Relaxed surfaces of Ni3Pt4 (R3)

Miller indices refer to the conventional cell with roughly a = 7.1 Å, c = 6.6 Å. A slab's termination, or an adsorbate's site, needn't be the most stable one. Unless it was free, the lattice is the bulk crystal's, which may come from another functional.

A (0001) slab (15 Ni and 20 Pt atoms, net moment 21.8 μB), relaxed in r2SCAN with the first 7 atoms held:
35
Lattice="7.0735 0 0 3.535 6.1274 0 0 0 23.1071" pbc="T T F"
Pt 3.534 2.041 11.498
Ni 5.569 0.292 11.576
Ni 1.004 1.155 11.577
Pt 6.076 2.887 11.609
Pt 8.605 3.821 11.609
Ni 4.032 4.677 11.577
Pt 6.532 5.544 11.61
Pt 7.072 -0.001 7.162
Pt 2.532 0.876 7.193
Pt 5.048 1.756 7.192
Ni 7.59 2.647 7.235
Pt 3.028 3.495 7.193
Ni 5.568 4.355 7.234
Ni 8.056 5.252 7.234
Pt 7.071 4.084 9.285
Ni 4.027 0.593 9.396
Pt 6.522 1.46 9.421
Ni 2.035 2.341 9.395
Ni 4.543 3.192 9.395
Pt 9.618 4.919 9.42
Pt 5.074 5.873 9.42
Pt 10.606 6.126 13.649
Pt 2.536 0.841 13.806
Pt 5.073 1.776 13.806
Ni 7.573 2.629 13.762
Pt 2.995 3.506 13.807
Ni 5.56 4.375 13.762
Ni 8.078 5.246 13.762
Ni 4.053 0.579 15.918
Ni 2.009 2.323 15.918
Ni 4.54 3.222 15.918
Pt 7.07 4.083 15.893
Pt 6.547 1.48 15.99
Pt 9.586 4.931 15.99
Pt 5.078 5.839 15.99

A (21-31) slab (15 Ni and 20 Pt atoms, net moment 21.9 μB), relaxed in r2SCAN with the first 7 atoms held:
35
Lattice="4.6363 0 0 2.3507 9.389 0 0 0 23.0138" pbc="T T F"
Ni 0.258 0.467 11.502
Ni 2.6 1.8 11.495
Pt 4.876 3.078 11.479
Pt 2.617 4.522 11.483
Pt 4.913 5.859 11.535
Ni 2.611 7.161 11.515
Pt 4.972 8.515 11.526
Pt 1.054 1.708 7.114
Pt 3.401 3.099 7.143
Pt 5.776 7.154 7.128
Ni 3.383 0.42 7.182
Pt 5.671 4.494 7.155
Ni 3.386 5.782 7.188
Ni 3.39 8.478 7.174
Pt 1.872 3.136 9.349
Ni 4.148 4.49 9.31
Ni 1.846 5.816 9.292
Pt 4.124 7.096 9.289
Pt 6.492 8.527 9.322
Pt 1.801 0.484 9.366
Ni 4.144 1.785 9.37
Pt 3.352 8.451 13.649
Pt 3.377 0.495 13.655
Pt 1.055 1.833 13.702
Ni 3.384 3.142 13.68
Pt 5.733 4.491 13.709
Ni 3.373 5.849 13.689
Ni 5.728 7.166 13.683
Ni 4.148 1.847 15.805
Ni 1.862 3.165 15.817
Pt 4.131 4.444 15.847
Ni 6.51 8.53 15.824
Pt 1.809 0.545 15.914
Pt 1.873 5.873 15.857
Pt 4.21 7.21 15.87

A (11-20) slab (9 Ni and 12 Pt atoms, net moment 12.7 μB), relaxed in r2SCAN with the first 7 atoms held:
21
Lattice="4.6363 0 0 -1.5227 5.7983 0 0 0 24.3227" pbc="T T F"
Ni 0.258 2.351 10.647
Pt 2.622 1.119 11.175
Ni -1.262 5.659 11.674
Pt 1.039 4.46 12.183
Pt 3.38 3.202 12.639
Pt 1.003 1.863 13.179
Ni 3.363 0.685 13.676
Ni -0.516 5.037 7.357
Pt 1.817 3.943 7.694
Ni -0.528 2.747 8.21
Pt 1.771 1.514 8.533
Pt 4.091 0.348 9.037
Pt 0.205 4.804 9.679
Ni 2.58 3.575 10.155
Ni -0.521 5.274 14.169
Pt 1.859 3.963 14.697
Ni -0.473 2.715 15.246
Pt 1.828 1.562 15.846
Pt 4.147 0.309 16.168
Pt 0.269 4.81 16.621
Ni 2.647 3.667 16.988

A (10-11) slab (9 Ni and 12 Pt atoms, net moment 12.9 μB), relaxed in r2SCAN with the first 7 atoms held:
21
Lattice="4.6363 0 0 -0.7629 4.5732 0 0 0 27.0427" pbc="T T F"
Ni 1.837 3.724 11.594
Pt 0.24 0.282 12.19
Pt 2.617 1.549 12.884
Pt 0.276 2.698 13.568
Ni 2.611 3.852 14.173
Pt 1.099 0.463 14.829
Ni 3.372 1.653 15.448
Ni 3.281 0.135 7.405
Pt 0.896 1.203 7.812
Pt 3.286 2.473 8.288
Pt 0.96 3.588 9.06
Ni 4.096 0.165 9.735
Pt 1.855 1.384 10.352
Ni 4.105 2.56 10.979
Ni 1.076 2.819 16.067
Pt 3.364 3.942 16.673
Pt 1.879 0.672 17.35
Pt 4.21 1.827 18.149
Ni 1.87 2.922 18.606
Pt -0.396 4.148 19.341
Ni 2.676 0.513 19.681
